Relaxed structures from a DFT study of the reaction Ge-O + HF → Ge-F + H-O of one molecule with one Ge-O bond in amorphous GeO2

They can include metastable forms, forms that only their symmetry keeps from distorting, and reference structures, such as a clean host or a free molecule. Many lattices were held, and may come from another functional. Learned potentials proposed many of the starting structures, and made any amorphous part.

A cell of the film after the gas was taken out (36 Ge and 72 O atoms), relaxed in r2SCAN+rVV10:
108
Lattice="11.8712 0.3366 -0.1429 0.3368 11.5012 -0.1644 -0.1429 -0.1642 11.8324" pbc="T T T"
Ge 5.83 9.568 -0.157
O 8.332 4.354 -0.11
O 2.362 9.66 -0.083
O 5.707 3.465 0.106
Ge 3.194 8.145 0.177
O 10.582 2.69 0.366
O 3.254 2.206 0.497
Ge 8.974 5.808 0.696
O 7.346 9.713 0.664
O 4.818 8.469 0.753
O 7.882 1.816 1.032
Ge 12.015 11.283 0.997
O 1.148 3.562 1.366
O 2.451 7.175 1.415
Ge 6.558 2.873 1.485
O 7.661 6.616 1.534
O 1.081 0.593 1.558
Ge 11.302 3.797 1.552
Ge 2.021 2.047 1.728
O 10.333 5.248 1.702
O 10.482 11.743 1.671
O 4.819 5.699 1.979
O 0.342 9.478 2.112
O 9.417 8.812 2.211
Ge 7.883 9.647 2.333
Ge 8.695 0.993 2.358
O 5.466 1.884 2.425
O 7.164 4.123 2.561
Ge 6.494 5.727 2.564
Ge 3.474 6.597 2.716
O 8.03 11.281 2.915
Ge 10.959 9.122 2.997
O 11.535 2.999 3.108
O 2.788 1.859 3.299
O 11.488 7.475 3.313
O 6.741 9.155 3.539
O 4.176 7.967 3.559
O 8.908 2.092 3.694
O 2.224 5.777 3.678
Ge 4.424 2.288 3.76
O 4.406 4.007 4.21
O 6.544 6.424 4.17
Ge 5.746 7.996 4.337
Ge 10.382 2.737 4.369
Ge 0.99 6.768 4.457
O 10.63 10.047 4.474
O 1.712 8.336 4.846
O 9.893 4.275 5.073
O 5.054 1.499 5.209
O 11.057 1.678 5.595
O 7.104 3.553 5.573
Ge 3.83 4.469 5.813
O 3.874 6.215 5.837
O 0.269 6.052 5.898
O 5.513 8.444 6.017
O 2.17 4.002 6.055
Ge 10.44 9.796 6.205
Ge 8.613 4.112 6.261
Ge 5.935 2.503 6.376
Ge 1.738 9.083 6.418
O 2.306 10.732 6.359
O 9.345 8.442 6.52
O 8.337 5.691 6.942
O 11.989 9.414 6.942
O 9.831 11.301 6.916
O 4.767 3.65 7.049
Ge 1.069 4.964 7.014
Ge 4.375 7.467 6.952
Ge 10.193 1.424 7.12
O 9.056 2.768 7.347
O 2.943 8.335 7.493
O 6.65 1.43 7.553
Ge 9.09 7.113 7.642
O 2.105 1.636 7.742
O 0.06 3.757 7.771
Ge 2.821 11.448 7.879
O 1.94 5.901 8.219
O 5.212 6.666 8.243
O 4.462 10.939 8.294
O 11.3 1.517 8.479
O 10.574 6.683 8.491
Ge 0.743 2.35 8.605
O 7.954 7.562 8.888
Ge 7.094 1.889 9.202
O 6.517 3.556 9.314
O 1.872 11.022 9.318
Ge 6.344 7.213 9.456
O 0.735 8.343 9.557
Ge 1.549 6.777 9.683
O 3.995 1.731 9.772
O 8.711 1.877 9.922
O 10.34 4.213 9.924
Ge 4.741 0.164 9.957
O 5.881 8.785 10.048
O 6.455 0.497 10.058
Ge 10.66 5.933 10.09
O 1.318 2.801 10.204
O 3.753 4.345 10.375
Ge 1.162 9.834 10.373
Ge 5.521 4.348 10.533
O 3.078 7.096 10.487
Ge 2.995 2.783 10.748
O 0.469 5.806 10.688
O 6.192 5.968 10.699
Ge 9.374 3.131 10.927
O 11.662 10.853 11.097
O 9.557 6.651 11.275
O 4.779 10.869 11.329

A cell of the film with the gas or its products, at a minimum along the reaction's path (1 F, 36 Ge, 1 H and 72 O atoms), relaxed in r2SCAN+rVV10:
110
Lattice="11.8712 0.3366 -0.1429 0.3368 11.5012 -0.1644 -0.1429 -0.1642 11.8324" pbc="T T T"
O 8.297 4.424 -0.056
Ge 5.834 9.624 -0.107
O 2.382 9.681 -0.042
Ge 3.22 8.173 0.243
O 5.553 3.601 0.256
O 3.148 2.075 0.476
O 10.453 2.712 0.567
Ge 8.974 5.864 0.739
O 4.848 8.507 0.81
O 7.304 9.901 0.77
O 7.725 1.872 0.936
Ge 11.937 11.269 0.954
O 10.235 11.559 1.238
O 1.111 3.556 1.324
O 7.649 6.685 1.542
O 2.454 7.264 1.51
Ge 6.483 2.949 1.554
Ge 1.945 2.033 1.746
Ge 11.292 3.856 1.656
O 0.827 0.685 1.755
O 10.331 5.318 1.751
Ge 8.743 1.09 2.126
O 4.808 5.794 2.069
O 0.252 9.544 2.182
O 9.337 8.845 2.331
Ge 7.865 9.779 2.422
O 5.458 1.905 2.509
O 7.128 4.192 2.618
Ge 6.497 5.814 2.598
Ge 3.473 6.687 2.817
O 8.139 11.448 2.938
Ge 10.906 9.134 3.073
O 2.747 1.852 3.3
O 9.11 2.298 3.309
O 11.666 3.251 3.277
O 11.453 7.489 3.353
O 4.188 8.068 3.639
O 2.223 5.825 3.734
O 6.712 9.386 3.661
Ge 4.363 2.297 3.809
O 4.375 4.013 4.244
O 6.616 6.579 4.17
Ge 10.402 2.793 4.376
Ge 5.773 8.119 4.388
H 7.67 0.443 4.504
Ge 0.957 6.783 4.498
O 10.575 10.042 4.559
O 1.681 8.357 4.856
O 9.838 4.267 5.138
O 4.953 1.482 5.262
F 7.714 0.838 5.4
O 10.894 1.597 5.554
O 7.072 3.54 5.599
Ge 3.869 4.475 5.872
O 3.969 6.223 5.853
O 0.261 6.07 5.95
O 2.195 4.046 6.104
O 5.549 8.499 6.085
Ge 8.566 4.079 6.326
Ge 10.43 9.761 6.295
Ge 5.943 2.431 6.394
Ge 1.744 9.089 6.435
O 2.322 10.734 6.359
O 9.35 8.393 6.6
O 8.309 5.656 7.02
Ge 4.408 7.489 6.977
O 12.006 9.389 6.979
Ge 10.111 1.381 7.134
O 4.799 3.622 7.08
Ge 1.075 4.98 7.058
O 9.844 11.23 7.076
O 9.019 2.751 7.423
O 2.952 8.33 7.495
O 6.574 1.446 7.688
O 2.111 1.649 7.734
Ge 9.089 7.063 7.719
O 0.049 3.758 7.773
Ge 2.52 -0.034 8.027
O 1.96 5.893 8.272
O 5.206 6.71 8.303
O 4.501 10.965 8.28
O 11.298 1.49 8.426
O 10.585 6.632 8.548
Ge 0.722 2.333 8.584
O 7.97 7.497 8.986
Ge 7.066 1.924 9.308
O 1.935 11.023 9.313
O 6.488 3.585 9.462
Ge 6.337 7.223 9.528
O 0.798 8.332 9.578
Ge 1.591 6.762 9.744
O 3.993 1.744 9.794
Ge 4.74 0.175 9.967
O 8.698 1.919 10.002
O 10.387 4.196 10.08
O 5.962 8.819 10.12
O 6.444 0.518 10.16
O 1.268 2.756 10.198
Ge 10.691 5.925 10.165
O 3.658 4.33 10.411
Ge 1.237 9.832 10.365
Ge 5.425 4.382 10.613
O 3.109 7.095 10.568
Ge 2.934 2.744 10.762
O 0.5 5.813 10.753
O 6.09 6.004 10.778
Ge 9.335 3.156 11.043
O 11.735 10.879 11.045
O 9.59 6.689 11.324
O 4.722 10.866 11.32

A cell of the film with the gas or its products, at a minimum along the reaction's path (1 F, 36 Ge, 1 H and 72 O atoms), relaxed in r2SCAN+rVV10:
110
Lattice="11.8712 0.3366 -0.1429 0.3368 11.5012 -0.1644 -0.1429 -0.1642 11.8324" pbc="T T T"
O 2.373 9.648 -0.06
Ge 5.821 9.591 -0.061
O 8.302 4.376 -0.038
Ge 3.205 8.152 0.294
O 5.552 3.666 0.389
O 3.156 2.007 0.459
O 10.507 2.708 0.464
Ge 8.979 5.82 0.738
O 7.32 9.812 0.773
O 4.826 8.493 0.872
Ge 11.888 11.208 0.903
O 7.711 1.85 0.993
O 10.207 11.594 1.142
O 1.144 3.51 1.261
Ge 6.445 2.869 1.627
Ge 11.321 3.827 1.583
O 7.638 6.589 1.556
O 2.43 7.282 1.586
O 0.808 0.616 1.66
Ge 1.924 1.961 1.703
O 10.354 5.283 1.731
O 12.068 9.822 1.992
O 4.787 5.788 2.09
Ge 8.718 1.02 2.178
O 9.317 8.749 2.362
Ge 7.875 9.745 2.438
O 5.413 1.794 2.531
Ge 6.47 5.772 2.612
O 7.038 4.111 2.771
Ge 3.465 6.671 2.866
O 8.183 11.37 2.976
Ge 10.896 9.064 3.067
O 11.718 3.207 3.198
O 2.673 1.761 3.277
O 9.149 2.309 3.266
O 11.435 7.419 3.391
O 6.674 9.336 3.629
O 4.17 8.019 3.74
Ge 4.285 2.157 3.82
O 2.235 5.775 3.772
O 4.405 3.883 4.226
O 6.631 6.542 4.176
Ge 10.456 2.794 4.311
Ge 5.787 8.082 4.416
H 7.205 3.786 4.486
Ge 0.961 6.735 4.515
O 10.62 10.025 4.527
O 1.628 8.34 4.837
O 9.927 4.319 5.025
O 4.774 1.348 5.3
F 7.405 1.376 5.314
O 10.928 1.648 5.54
O 7.126 3.821 5.477
Ge 4.042 4.334 5.899
O 4.11 6.086 5.863
O 0.372 6.015 6.006
O 5.588 8.429 6.125
Ge 6.098 2.131 6.244
O 2.365 3.943 6.209
Ge 8.701 4.216 6.258
Ge 10.445 9.821 6.263
O 2.438 10.657 6.343
Ge 1.755 9.053 6.42
O 9.363 8.47 6.629
O 9.771 11.304 6.947
O 5.087 3.452 6.985
O 8.386 5.75 6.978
Ge 4.43 7.399 6.975
O 12.02 9.504 6.981
Ge 10.08 1.439 7.086
Ge 1.205 4.904 7.078
O 8.986 2.832 7.313
O 2.928 8.19 7.437
O 6.635 1.356 7.729
O 2.091 1.574 7.719
O 0.096 3.715 7.728
Ge 9.104 7.154 7.755
Ge 2.881 11.409 7.866
O 5.186 6.659 8.35
O 4.505 10.893 8.339
O 11.229 1.508 8.412
O 2.034 5.77 8.359
Ge 0.716 2.28 8.566
O 10.589 6.707 8.581
O 7.939 7.511 9
Ge 7.024 1.888 9.341
O 1.892 10.978 9.279
O 6.455 3.541 9.541
O 0.867 8.26 9.523
Ge 6.315 7.201 9.563
O 3.962 1.694 9.784
Ge 1.621 6.686 9.787
O 8.692 1.915 9.946
Ge 4.722 0.136 10.018
O 10.32 4.227 9.996
O 6.416 0.511 10.245
O 1.255 2.722 10.179
Ge 10.672 5.94 10.168
O 5.904 8.785 10.156
Ge 1.233 9.765 10.337
O 3.659 4.285 10.464
Ge 5.421 4.359 10.692
O 3.112 7.018 10.656
Ge 2.916 2.701 10.76
O 0.478 5.787 10.789
O 6.099 5.98 10.816
Ge 9.333 3.147 10.99
O 11.698 10.759 11
O 9.563 6.679 11.335
O 4.71 10.839 11.379

A cell of the film after the reaction (1 F, 36 Ge, 1 H and 72 O atoms), relaxed in r2SCAN+rVV10:
110
Lattice="11.8712 0.3366 -0.1429 0.3368 11.5012 -0.1644 -0.1429 -0.1642 11.8324" pbc="T T T"
O 2.373 9.643 -0.072
Ge 5.825 9.593 -0.065
O 8.306 4.377 -0.043
Ge 3.209 8.149 0.274
O 5.563 3.664 0.377
O 3.176 2.039 0.468
O 10.501 2.695 0.459
Ge 8.987 5.813 0.745
O 7.327 9.806 0.765
O 4.828 8.489 0.859
Ge 11.9 11.205 0.913
O 7.717 1.847 1.002
O 10.234 11.6 1.215
O 1.134 3.509 1.265
O 0.85 0.601 1.615
Ge 6.444 2.868 1.623
Ge 11.312 3.805 1.586
O 7.645 6.588 1.559
O 2.433 7.269 1.558
Ge 1.931 1.968 1.697
O 10.344 5.258 1.752
O 12.09 9.82 2.004
O 4.788 5.788 2.074
Ge 8.709 1.022 2.203
O 9.328 8.759 2.354
Ge 7.876 9.74 2.432
O 5.407 1.802 2.533
Ge 6.468 5.771 2.607
O 7.039 4.111 2.764
Ge 3.46 6.667 2.847
O 8.157 11.367 2.977
Ge 10.902 9.072 3.069
O 11.709 3.15 3.188
O 2.667 1.777 3.278
O 9.122 2.307 3.305
O 11.434 7.425 3.394
O 6.675 9.316 3.616
O 4.162 8.018 3.72
Ge 4.278 2.176 3.818
O 2.229 5.778 3.757
O 4.406 3.904 4.217
O 6.613 6.531 4.178
Ge 10.457 2.773 4.325
Ge 5.775 8.075 4.408
H 7.226 3.777 4.473
Ge 0.963 6.737 4.512
O 10.617 10.031 4.53
O 1.631 8.34 4.844
O 9.957 4.307 5.041
O 4.755 1.375 5.306
F 7.38 1.362 5.315
O 7.146 3.816 5.464
O 10.931 1.631 5.557
Ge 4.042 4.352 5.892
O 4.079 6.105 5.865
O 0.373 6.008 5.998
O 5.572 8.44 6.113
Ge 6.091 2.146 6.242
O 2.37 3.936 6.205
Ge 8.712 4.213 6.258
Ge 10.443 9.821 6.266
O 2.431 10.664 6.348
Ge 1.753 9.059 6.425
O 9.366 8.466 6.629
O 5.106 3.491 6.975
O 8.394 5.748 6.975
Ge 4.423 7.412 6.977
O 12.017 9.504 6.985
O 9.769 11.3 6.962
Ge 10.079 1.435 7.104
Ge 1.208 4.899 7.07
O 8.979 2.826 7.315
O 2.926 8.207 7.452
O 6.615 1.365 7.73
O 2.082 1.573 7.729
O 0.098 3.717 7.731
Ge 9.111 7.149 7.755
Ge 2.869 11.408 7.876
O 2.04 5.775 8.344
O 5.198 6.669 8.339
O 11.221 1.518 8.434
O 4.491 10.888 8.352
Ge 0.713 2.286 8.578
O 10.595 6.699 8.583
O 7.95 7.508 9.004
Ge 7.015 1.896 9.338
O 1.868 10.974 9.28
O 6.457 3.553 9.534
O 0.849 8.251 9.528
Ge 6.321 7.211 9.558
O 3.959 1.696 9.782
Ge 1.624 6.684 9.774
O 8.683 1.916 9.942
Ge 4.717 0.138 10.025
O 10.328 4.218 9.995
O 5.909 8.797 10.148
O 6.41 0.518 10.245
O 1.259 2.728 10.189
Ge 10.685 5.931 10.169
Ge 1.215 9.758 10.338
O 3.666 4.294 10.456
O 3.121 7.025 10.63
Ge 5.427 4.372 10.688
Ge 2.924 2.712 10.759
O 0.494 5.771 10.779
O 6.103 5.993 10.815
Ge 9.333 3.143 10.985
O 11.677 10.737 11.014
O 9.587 6.669 11.348
O 4.711 10.842 11.387

A cell of the film after the gas was taken out (36 Ge and 72 O atoms), relaxed in r2SCAN+rVV10:
108
Lattice="11.8712 0.3366 -0.1429 0.3368 11.5012 -0.1644 -0.1429 -0.1642 11.8324" pbc="T T T"
O 8.318 4.376 -0.071
Ge 5.821 9.596 -0.118
O 2.359 9.678 -0.042
O 5.678 3.505 0.165
Ge 3.192 8.163 0.221
O 10.564 2.706 0.412
O 3.23 2.192 0.529
Ge 8.963 5.83 0.731
O 7.336 9.75 0.703
O 4.815 8.493 0.796
Ge 11.996 11.293 1.037
O 7.861 1.844 1.064
O 1.14 3.575 1.395
Ge 6.544 2.902 1.529
O 2.438 7.198 1.457
O 1.044 0.613 1.645
Ge 11.294 3.817 1.587
O 7.648 6.64 1.565
O 10.327 5.271 1.731
O 10.434 11.727 1.663
Ge 2.005 2.057 1.772
O 4.803 5.731 2.023
O 0.316 9.49 2.158
O 9.383 8.829 2.271
Ge 8.682 1.017 2.384
Ge 7.86 9.685 2.377
O 5.453 1.914 2.472
O 7.15 4.155 2.605
Ge 6.482 5.759 2.6
Ge 3.455 6.622 2.763
Ge 10.93 9.139 3.044
O 8.011 11.32 2.957
O 11.533 3.037 3.151
O 2.776 1.888 3.342
O 11.457 7.492 3.364
O 4.149 7.996 3.605
O 6.7 9.2 3.57
O 8.909 2.126 3.708
O 2.203 5.803 3.721
Ge 4.41 2.322 3.804
O 6.534 6.465 4.203
O 4.395 4.042 4.253
Ge 10.373 2.771 4.404
Ge 5.724 8.03 4.373
Ge 0.965 6.788 4.502
O 10.611 10.072 4.518
O 1.682 8.361 4.888
O 9.88 4.307 5.106
O 5.037 1.53 5.253
O 11.035 1.707 5.633
O 7.097 3.572 5.602
Ge 3.825 4.506 5.858
O 3.866 6.251 5.875
O 0.257 6.076 5.951
O 2.167 4.03 6.101
O 5.499 8.482 6.054
Ge 10.422 9.827 6.249
Ge 8.6 4.142 6.294
Ge 5.926 2.531 6.414
O 2.298 10.758 6.394
Ge 1.72 9.111 6.458
O 9.332 8.471 6.572
O 8.32 5.722 6.97
Ge 4.364 7.504 6.992
O 11.973 9.461 6.99
O 9.805 11.334 6.952
O 4.769 3.689 7.091
Ge 1.063 4.986 7.059
Ge 10.172 1.455 7.159
O 9.048 2.808 7.39
O 2.925 8.361 7.532
O 6.645 1.459 7.589
Ge 9.078 7.134 7.685
O 2.091 1.66 7.787
O 0.049 3.781 7.813
Ge 2.471 -0.03 8.08
O 1.938 5.919 8.265
O 5.199 6.697 8.279
O 4.45 10.961 8.326
O 11.283 1.539 8.515
O 10.562 6.7 8.531
Ge 0.726 2.371 8.648
O 7.943 7.574 8.936
Ge 7.08 1.908 9.243
O 6.499 3.572 9.366
O 1.863 11.041 9.356
Ge 6.329 7.234 9.497
O 0.733 8.357 9.596
Ge 1.546 6.792 9.729
O 3.99 1.754 9.812
Ge 4.729 0.182 9.989
O 8.698 1.898 9.958
O 10.331 4.233 9.972
O 6.445 0.509 10.09
Ge 10.651 5.954 10.131
O 5.872 8.807 10.088
O 1.299 2.814 10.249
O 3.727 4.359 10.419
Ge 1.16 9.848 10.412
O 3.075 7.112 10.532
Ge 5.497 4.367 10.577
O 0.46 5.824 10.73
O 6.167 5.988 10.738
Ge 2.977 2.792 10.79
Ge 9.36 3.148 10.969
O 11.663 10.873 11.134
O 9.547 6.675 11.313
O 4.764 10.891 11.363

A cell of the film with the gas or its products, at a minimum along the reaction's path (1 F, 36 Ge, 1 H and 72 O atoms), relaxed in r2SCAN+rVV10:
110
Lattice="11.9924 -0.0531 -0.4534 -0.0619 13.0124 -0.0189 -0.4539 0.0146 11.75" pbc="T T T"
O 10.199 2.949 -0.338
Ge 10.535 12.791 -0.264
Ge 7.854 6.223 -0.248
Ge 1.092 11.506 0.125
O 6.153 6.524 0.178
O 6.063 2.47 0.381
Ge 11.752 3.346 0.412
O 4.661 12.907 0.545
O 11.62 5.12 0.594
O 11.714 0.827 0.652
O 9.089 12.686 0.699
O 4.466 10.133 1.028
Ge 8.37 11.097 0.958
O 8.76 5.541 1.058
Ge 5.184 11.618 1.604
Ge 10.392 5.783 1.672
O 4.108 4.301 1.777
O 9.573 10.166 1.825
Ge 5.498 3.19 1.86
O 6.897 11.347 1.857
O 1.254 11.758 1.863
O 10.578 7.5 1.966
O 2.514 1.216 2.117
Ge 0.938 0.426 2.304
O 6.828 4.183 2.431
O 0.018 2.876 2.547
Ge 9.548 8.685 2.755
O 7.834 8.305 2.899
O 5.104 1.942 3.062
O 4.473 12.154 3.111
Ge 3.821 0.762 3.24
O 10.472 4.926 3.214
Ge 3.665 4.825 3.397
Ge 11.191 3.346 3.554
O 3.048 6.46 3.567
O 0.369 0.51 3.954
O 2.587 3.581 4.002
O 5.261 8.117 3.956
O 9.873 2.293 4.069
Ge 6.728 4.661 4.126
Ge 6.945 7.832 4.346
O 10.233 9.039 4.321
O 5.029 4.793 4.511
O 7.489 6.167 4.603
O 3.094 0.671 4.849
Ge 3.827 7.491 4.777
O 1.493 11.186 4.804
O 7.385 3.308 4.981
Ge 1.463 12.901 5.119
O 2.587 8.651 5.207
O 0.231 3.317 5.424
Ge 9.007 2.891 5.465
Ge 1.93 3.68 5.619
Ge 10.987 8.377 5.742
O 7.373 8.81 5.744
O -0.162 6.904 5.966
Ge 1.771 9.968 6.027
O 9.883 4.281 6.12
O 2.131 5.342 6.118
O 4.447 6.762 6.265
O 0.978 0.403 6.705
O 0.229 9.537 6.741
O 8.614 1.784 6.771
O 2.65 2.743 6.893
O 9.821 8.05 7.005
Ge 1.007 6.248 7.097
O 5.855 1.479 7.345
Ge 8.106 8.309 7.257
O 2.604 10.84 7.288
O 7.006 4.136 7.526
Ge 10.554 4.478 7.736
Ge 1.99 1.364 7.76
Ge 7.275 2.404 7.756
O 7.177 6.93 7.847
Ge 3.857 7.315 7.815
O 2.081 7.372 7.936
O 4.542 8.93 7.859
O 5.298 11.656 7.906
O 0.178 5.187 8.225
F 11.317 11.98 8.24
Ge 4 10.524 8.291
Ge 5.058 0.312 8.374
O 3.32 0.429 8.391
Ge 7.699 5.403 8.519
O 10.594 2.958 8.606
O 9.454 5.508 8.626
O 7.958 9.481 8.555
H 10.77 12.591 8.71
O 1.035 1.9 9.109
O 4.526 6.428 9.187
O 7.837 2.301 9.421
Ge 9.537 2.273 9.812
O 9.989 0.568 9.931
O 5.635 0.648 9.994
O 3.633 10.795 9.981
O 7.188 5.128 10.164
Ge 7.444 9.106 10.188
O 5.718 8.847 10.322
Ge 4.806 7.372 10.66
Ge 1.509 1.665 10.781
O 3.198 2.121 10.89
O 8.227 7.709 10.942
O 3.248 8.033 11.107
O 7.74 10.587 11.05
O 10.897 11.297 11.128
O 1.286 12.956 11.07
Ge 4.66 1.263 11.297
Ge 3.123 9.774 11.313
O 1.397 10.027 11.447
O 0.681 2.965 11.642

A cell of the film with the gas or its products, at a minimum along the reaction's path (1 F, 36 Ge, 1 H and 72 O atoms), relaxed in r2SCAN+rVV10:
110
Lattice="11.9924 -0.0531 -0.4534 -0.0619 13.0124 -0.0189 -0.4539 0.0146 11.75" pbc="T T T"
Ge 7.872 6.213 -0.292
Ge 10.28 12.687 -0.113
Ge 0.95 11.511 0.069
O 6.174 6.518 0.165
O 6.085 2.524 0.334
Ge 11.844 3.291 0.341
O 4.985 12.813 0.451
O 11.573 0.779 0.607
O 11.734 5.048 0.653
O 8.81 5.528 0.994
O 4.278 10.143 1.041
Ge 8.322 10.872 1.144
O 9.209 12.372 1.245
Ge 5.172 11.529 1.609
O 4.111 4.35 1.708
Ge 10.427 5.641 1.673
O 9.525 9.751 1.722
Ge 5.488 3.225 1.804
O 1.072 11.746 1.813
O 2.443 1.131 2.027
O 6.801 10.996 2
O 10.69 7.284 2.203
Ge 0.817 0.433 2.262
O 6.794 4.215 2.446
O 0.105 2.737 2.471
Ge 9.566 8.452 2.863
O 5.035 1.952 2.96
O 7.866 8.037 3.016
O 10.41 4.666 3.144
O 4.424 12.167 3.056
Ge 3.763 0.766 3.155
Ge 3.653 4.836 3.332
Ge 11.232 3.144 3.476
O 3.087 6.483 3.529
O 0.328 0.491 3.948
O 2.515 3.61 3.87
O 9.915 2.086 3.984
O 5.281 8.094 4.04
Ge 6.671 4.576 4.173
O 10.202 9.032 4.388
O 4.958 4.677 4.513
Ge 6.938 7.717 4.472
O 3.056 0.711 4.779
O 7.393 6.039 4.806
Ge 3.821 7.466 4.802
O 1.498 11.181 4.789
O 7.374 3.162 4.894
Ge 1.455 12.9 5.082
O 2.562 8.609 5.235
Ge 9.021 2.765 5.316
O 0.251 3.191 5.372
Ge 1.924 3.683 5.511
Ge 10.976 8.423 5.822
O 7.401 8.751 5.814
O 9.866 4.187 5.967
O 2.063 5.367 5.958
O -0.231 6.925 6.019
Ge 1.792 9.973 6.021
O 4.415 6.705 6.289
O 1.044 0.413 6.703
O 8.674 1.694 6.652
O 2.718 2.807 6.792
O 0.253 9.572 6.771
Ge 1.008 6.234 7.041
O 9.853 8.159 7.138
O 5.981 1.389 7.241
O 2.666 10.865 7.238
O 6.952 4.122 7.41
Ge 8.114 8.301 7.353
Ge 7.358 2.399 7.62
Ge 10.56 4.423 7.555
Ge 2.118 1.413 7.668
Ge 3.853 7.285 7.84
O 7.231 6.891 7.918
O 2.073 7.305 7.943
O 4.522 8.907 7.857
O 5.341 11.616 7.988
O 0.202 5.078 8.096
Ge 5.156 0.308 8.336
O 3.415 0.458 8.307
Ge 4.007 10.508 8.309
O 10.734 2.864 8.431
Ge 7.711 5.298 8.483
O 9.476 5.378 8.51
O 7.89 9.509 8.606
H -0.318 2.542 8.892
O 1.185 1.99 9.041
O 8.14 2.608 9.167
O 4.523 6.431 9.224
F 11.147 0.957 9.741
O 5.75 0.818 9.896
Ge 9.627 1.962 9.852
O 3.531 10.764 9.968
O 7.208 5.101 10.139
Ge 7.406 9.149 10.252
O 5.675 8.883 10.37
O 8.853 0.505 10.522
Ge 4.785 7.391 10.694
Ge 1.533 1.567 10.752
O 3.236 1.982 10.875
O 8.211 7.726 10.93
O 10.771 11.36 10.978
O 1.371 12.854 11.019
O 3.201 8.022 11.112
O 9.912 3.073 11.192
O 7.687 10.611 11.162
Ge 4.764 1.247 11.263
Ge 2.989 9.762 11.305
O 1.257 10.012 11.404
O 0.816 2.91 11.637

A cell of the film after the reaction (1 F, 36 Ge, 1 H and 72 O atoms), relaxed in r2SCAN+rVV10:
110
Lattice="11.9924 -0.0531 -0.4534 -0.0619 13.0124 -0.0189 -0.4539 0.0146 11.75" pbc="T T T"
Ge 7.866 6.201 -0.287
Ge 10.277 12.689 -0.119
Ge 0.951 11.509 0.069
O 6.168 6.509 0.172
O 6.079 2.534 0.331
Ge 11.848 3.304 0.339
O 5.014 12.807 0.435
O 11.564 0.778 0.616
O 11.734 5.062 0.646
O 8.81 5.513 0.992
O 4.274 10.145 1.044
Ge 8.316 10.879 1.145
O 9.184 12.391 1.224
Ge 5.171 11.533 1.605
O 4.106 4.363 1.706
Ge 10.427 5.652 1.668
Ge 5.48 3.233 1.8
O 9.532 9.788 1.752
O 1.071 11.742 1.814
O 2.436 1.133 2.026
O 6.796 10.992 2.003
O 10.678 7.302 2.181
Ge 0.813 0.428 2.262
O 6.788 4.221 2.443
O 0.106 2.751 2.469
Ge 9.565 8.466 2.867
O 5.028 1.959 2.955
O 7.865 8.047 3.016
O 4.419 12.175 3.048
O 10.426 4.692 3.149
Ge 3.757 0.772 3.154
Ge 3.65 4.839 3.333
Ge 11.235 3.161 3.472
O 3.084 6.486 3.534
O 0.326 0.495 3.948
O 2.515 3.611 3.871
O 9.912 2.106 3.97
O 5.281 8.094 4.044
Ge 6.668 4.578 4.17
O 10.204 9.025 4.397
O 4.956 4.682 4.512
Ge 6.939 7.72 4.472
O 3.052 0.71 4.778
O 7.394 6.041 4.8
Ge 3.82 7.466 4.808
O 1.487 11.18 4.791
O 7.372 3.164 4.89
Ge 1.451 12.9 5.082
O 2.561 8.61 5.236
Ge 9.021 2.772 5.309
O 0.25 3.193 5.371
Ge 1.925 3.68 5.512
Ge 10.979 8.415 5.829
O 7.405 8.746 5.818
O 9.864 4.195 5.964
O 2.065 5.36 5.97
O -0.228 6.919 6.02
Ge 1.79 9.973 6.021
O 4.415 6.704 6.293
O 8.677 1.693 6.639
O 1.044 0.41 6.705
O 2.723 2.799 6.788
O 0.257 9.565 6.778
Ge 1.006 6.227 7.048
O 9.855 8.142 7.142
O 5.999 1.365 7.23
O 2.673 10.865 7.232
O 6.94 4.11 7.409
Ge 8.115 8.29 7.357
Ge 7.363 2.39 7.618
Ge 10.552 4.421 7.556
Ge 2.123 1.408 7.667
Ge 3.852 7.281 7.845
O 7.225 6.882 7.918
O 2.072 7.299 7.949
O 4.521 8.902 7.863
O 5.348 11.608 8.002
O 0.193 5.078 8.105
Ge 5.162 0.303 8.335
O 3.421 0.45 8.3
Ge 4.007 10.504 8.31
O 10.739 2.854 8.421
Ge 7.695 5.285 8.485
O 9.462 5.362 8.518
O 7.897 9.496 8.613
H -0.309 2.539 8.884
O 1.192 1.991 9.038
O 8.151 2.611 9.16
O 4.52 6.426 9.23
F 11.181 0.979 9.772
Ge 9.642 1.971 9.845
O 5.753 0.839 9.888
O 3.526 10.758 9.968
O 7.191 5.092 10.141
Ge 7.409 9.136 10.256
O 5.677 8.875 10.373
O 8.877 0.497 10.485
Ge 4.783 7.386 10.701
Ge 1.526 1.568 10.753
O 3.232 1.977 10.875
O 8.209 7.712 10.938
O 10.772 11.361 10.978
O 1.378 12.853 11.029
O 3.201 8.018 11.121
O 9.916 3.078 11.189
O 7.694 10.596 11.166
Ge 4.765 1.253 11.259
Ge 2.988 9.759 11.308
O 1.257 10.009 11.408
O 0.821 2.917 11.64
